Relaxed surfaces of PaAu2Sn (Fm-3m)

Miller indices refer to the conventional cell with roughly a = 7.0 Å. A slab's termination, or an adsorbate's site, needn't be the most stable one. Unless it was free, the lattice is the bulk crystal's, which may come from another functional.

A (110) slab (6 Au, 3 Pa and 3 Sn atoms), relaxed in RPBE:
12
Lattice="5.041 0 0 0 7.129 0 0 0 20.541" pbc="T T F"
Au 2.52 1.75 7.633
Sn 0 3.565 7.609
Au 2.52 5.379 7.633
Pa 0 0 8.092
Sn 2.52 0 10.27
Au 0 1.976 10.27
Pa 2.52 3.565 10.27
Au 0 5.153 10.27
Pa 0 0 12.449
Au 2.52 1.75 12.908
Sn 0 3.565 12.932
Au 2.52 5.379 12.908

A (110) slab with H added as an adsorbate (6 Au, 1 H, 3 Pa and 3 Sn atoms), relaxed in RPBE with the first 8 atoms held:
13
Lattice="5.041 0 0 0 7.129 0 0 0 20.541" pbc="T T F"
Au 2.52 1.75 6.383
Sn 0 3.565 6.359
Au 2.52 5.379 6.383
Pa 0 0 6.842
Sn 2.52 0 9.02
Au 0 1.976 9.02
Pa 2.52 3.565 9.02
Au 0 5.153 9.02
Pa 5.039 0 11.221
Au 2.476 1.84 11.632
Au 2.472 5.271 11.601
Sn 4.963 3.54 11.671
H 1.772 0.425 12.611

A (110) slab with H added as an adsorbate (6 Au, 1 H, 3 Pa and 3 Sn atoms), relaxed in RPBE with the first 8 atoms held:
13
Lattice="5.041 0 0 0 7.129 0 0 0 20.541" pbc="T T F"
Au 2.52 1.75 6.383
Sn 0 3.565 6.359
Au 2.52 5.379 6.383
Pa 0 0 6.842
Sn 2.52 0 9.02
Au 0 1.976 9.02
Pa 2.52 3.565 9.02
Au 0 5.153 9.02
Pa 0 -0.001 11.218
Au 2.52 5.288 11.65
Au 2.52 1.839 11.65
Sn 0 3.565 11.682
H 2.52 0.002 12.364

A (110) slab with CO added as an adsorbate (6 Au, 1 C, 1 O, 3 Pa and 3 Sn atoms), relaxed in RPBE with the first 8 atoms held:
14
Lattice="5.041 0 0 0 7.129 0 0 0 20.541" pbc="T T F"
Au 2.52 1.75 6.383
Sn 0 3.565 6.359
Au 2.52 5.379 6.383
Pa 0 0 6.842
Sn 2.52 0 9.02
Au 0 1.976 9.02
Pa 2.52 3.565 9.02
Au 0 5.153 9.02
Pa 0.006 0 11.28
Au 2.505 1.802 11.622
Au 2.505 5.328 11.623
Sn 4.996 3.565 11.677
C 1.08 0 13.51
O 1.399 0.001 14.628

A (110) slab with CO added as an adsorbate (6 Au, 1 C, 1 O, 3 Pa and 3 Sn atoms), relaxed in RPBE with the first 8 atoms held:
14
Lattice="5.041 0 0 0 7.129 0 0 0 20.541" pbc="T T F"
Au 2.52 1.75 6.383
Sn 0 3.565 6.359
Au 2.52 5.379 6.383
Pa 0 0 6.842
Sn 2.52 0 9.02
Au 0 1.976 9.02
Pa 2.52 3.565 9.02
Au 0 5.153 9.02
Pa 4.982 0 11.564
Au 2.7 2.098 11.665
Sn 0.155 3.565 11.658
Au 2.7 5.031 11.665
C 2.642 0 12.518
O 1.511 0 13.205
